Relaxed structures: PdGeS

Biaxial strain was applied to PdGeS in the (010) plane. Positive strain is tensile. The atoms and the rest of the lattice relaxed, so that the only stress is the imposed one.

PdGeS (Pca21), relaxed in PBEsol (VASP):
{"group": "Pca2_1", "cell": {"a": 5.857, "b": 5.9, "c": 5.826}, "sites": [["Ge", "4a", 0.1119, 0.3681, 0.3888], ["Pd", "4a", 0.001, 0.2449, 0.9998], ["S", "4a", 0.1164, 0.8632, 0.114]]}

PdGeS (Pca21), relaxed in optPBE-vdW (VASP):
{"group": "Pca2_1", "cell": {"a": 5.986, "b": 6.036, "c": 5.956}, "sites": [["Ge", "4a", 0.1098, 0.3666, 0.3899], ["Pd", "4a", 0.0034, 0.249, 0.0002], ["S", "4a", 0.1157, 0.8615, 0.1126]]}

PdGeS (Pca21), -0.75% biaxial strain in the (010) plane, relaxed in HSE06 (VASP):
{"group": "Pca2_1", "cell": {"a": 5.832, "b": 5.965, "c": 5.797}, "sites": [["Ge", "4a", 0.1083, 0.3686, 0.3913], ["Pd", "4a", 0.0029, 0.2476, 0.9997], ["S", "4a", 0.1151, 0.8625, 0.1116]]}

PdGeS (Pca21), -0.75% biaxial strain in the (010) plane, relaxed in PBEsol (VASP):
{"group": "Pca2_1", "cell": {"a": 5.813, "b": 5.925, "c": 5.782}, "sites": [["Ge", "4a", 0.1111, 0.3694, 0.3893], ["Pd", "4a", 0.0008, 0.2451, 0.9997], ["S", "4a", 0.1159, 0.8645, 0.1135]]}

PdGeS (Pca21), -0.75% biaxial strain in the (010) plane, relaxed in r2SCAN (VASP):
{"group": "Pca2_1", "cell": {"a": 5.863, "b": 5.992, "c": 5.829}, "sites": [["Ge", "4a", 0.1086, 0.368, 0.3911], ["Pd", "4a", 0.0036, 0.2495, 0.0001], ["S", "4a", 0.1147, 0.8627, 0.1115]]}

PdGeS (Pca21), -0.75% biaxial strain in the (010) plane, relaxed in optPBE-vdW (VASP):
{"group": "Pca2_1", "cell": {"a": 5.941, "b": 6.06, "c": 5.911}, "sites": [["Ge", "4a", 0.1094, 0.3676, 0.3902], ["Pd", "4a", 0.0031, 0.2492, 0.0001], ["S", "4a", 0.1152, 0.8626, 0.1123]]}

PdGeS (Pca21), +0.75% biaxial strain in the (010) plane, relaxed in HSE06 (VASP):
{"group": "Pca2_1", "cell": {"a": 5.92, "b": 5.919, "c": 5.885}, "sites": [["Ge", "4a", 0.1093, 0.3662, 0.3907], ["Pd", "4a", 0.0034, 0.2472, 0.9999], ["S", "4a", 0.1161, 0.8603, 0.112]]}

PdGeS (Pca21), +0.75% biaxial strain in the (010) plane, relaxed in PBEsol (VASP):
{"group": "Pca2_1", "cell": {"a": 5.901, "b": 5.876, "c": 5.869}, "sites": [["Ge", "4a", 0.1125, 0.367, 0.3884], ["Pd", "4a", 0.0011, 0.2448, 0.9999], ["S", "4a", 0.117, 0.862, 0.1143]]}

PdGeS (Pca21), +0.75% biaxial strain in the (010) plane, relaxed in r2SCAN (VASP):
{"group": "Pca2_1", "cell": {"a": 5.951, "b": 5.947, "c": 5.917}, "sites": [["Ge", "4a", 0.1093, 0.366, 0.3905], ["Pd", "4a", 0.0044, 0.2492, 0.0003], ["S", "4a", 0.1158, 0.8608, 0.1119]]}

PdGeS (Pca21), +0.75% biaxial strain in the (010) plane, relaxed in optPBE-vdW (VASP):
{"group": "Pca2_1", "cell": {"a": 6.031, "b": 6.013, "c": 6.0}, "sites": [["Ge", "4a", 0.1103, 0.3655, 0.3896], ["Pd", "4a", 0.0038, 0.2488, 0.0003], ["S", "4a", 0.1162, 0.8605, 0.1127]]}

PdGeS (Pca21), +1.5% biaxial strain in the (010) plane, relaxed in HSE06 (VASP):
{"group": "Pca2_1", "cell": {"a": 5.964, "b": 5.898, "c": 5.929}, "sites": [["Ge", "4a", 0.1096, 0.3652, 0.3905], ["Pd", "4a", 0.0037, 0.2471, 0], ["S", "4a", 0.1166, 0.8593, 0.1121]]}

PdGeS (Pca21), +1.5% biaxial strain in the (010) plane, relaxed in PBEsol (VASP):
{"group": "Pca2_1", "cell": {"a": 5.945, "b": 5.853, "c": 5.913}, "sites": [["Ge", "4a", 0.113, 0.3658, 0.3881], ["Pd", "4a", 0.0013, 0.2446, 0], ["S", "4a", 0.1175, 0.8609, 0.1145]]}

PdGeS (Pca21), +1.5% biaxial strain in the (010) plane, relaxed in r2SCAN (VASP):
{"group": "Pca2_1", "cell": {"a": 5.996, "b": 5.925, "c": 5.961}, "sites": [["Ge", "4a", 0.1094, 0.3649, 0.3904], ["Pd", "4a", 0.0049, 0.249, 0.0003], ["S", "4a", 0.1163, 0.8599, 0.1119]]}

PdGeS (Pca21), +1.5% biaxial strain in the (010) plane, relaxed in optPBE-vdW (VASP):
{"group": "Pca2_1", "cell": {"a": 6.076, "b": 5.99, "c": 6.045}, "sites": [["Ge", "4a", 0.1107, 0.3644, 0.3894], ["Pd", "4a", 0.0041, 0.2485, 0.0004], ["S", "4a", 0.1167, 0.8595, 0.1128]]}

PdGeS (Pca21), +1.5% biaxial strain in the (010) plane, other dimensions held, relaxed in HSE06 (VASP):
{"group": "Pca2_1", "cell": {"a": 5.964, "b": 5.942, "c": 5.929}, "sites": [["Ge", "4a", 0.109, 0.3656, 0.391], ["Pd", "4a", 0.0037, 0.2477, 0.9999], ["S", "4a", 0.116, 0.8596, 0.1117]]}

PdGeS (Pca21), +1.5% biaxial strain in the (010) plane, other dimensions held, relaxed in PBEsol (VASP):
{"group": "Pca2_1", "cell": {"a": 5.945, "b": 5.9, "c": 5.913}, "sites": [["Ge", "4a", 0.1122, 0.3663, 0.3886], ["Pd", "4a", 0.0014, 0.2452, 0.9999], ["S", "4a", 0.117, 0.8615, 0.1141]]}

PdGeS (Pca21), +1.5% biaxial strain in the (010) plane, other dimensions held, relaxed in r2SCAN (VASP):
{"group": "Pca2_1", "cell": {"a": 5.996, "b": 5.969, "c": 5.961}, "sites": [["Ge", "4a", 0.109, 0.3654, 0.3908], ["Pd", "4a", 0.0048, 0.2497, 0.0003], ["S", "4a", 0.1156, 0.8601, 0.1115]]}

PdGeS (Pca21), +1.5% biaxial strain in the (010) plane, other dimensions held, relaxed in optPBE-vdW (VASP):
{"group": "Pca2_1", "cell": {"a": 6.076, "b": 6.036, "c": 6.045}, "sites": [["Ge", "4a", 0.11, 0.3648, 0.3899], ["Pd", "4a", 0.0041, 0.2492, 0.0003], ["S", "4a", 0.1162, 0.8598, 0.1124]]}
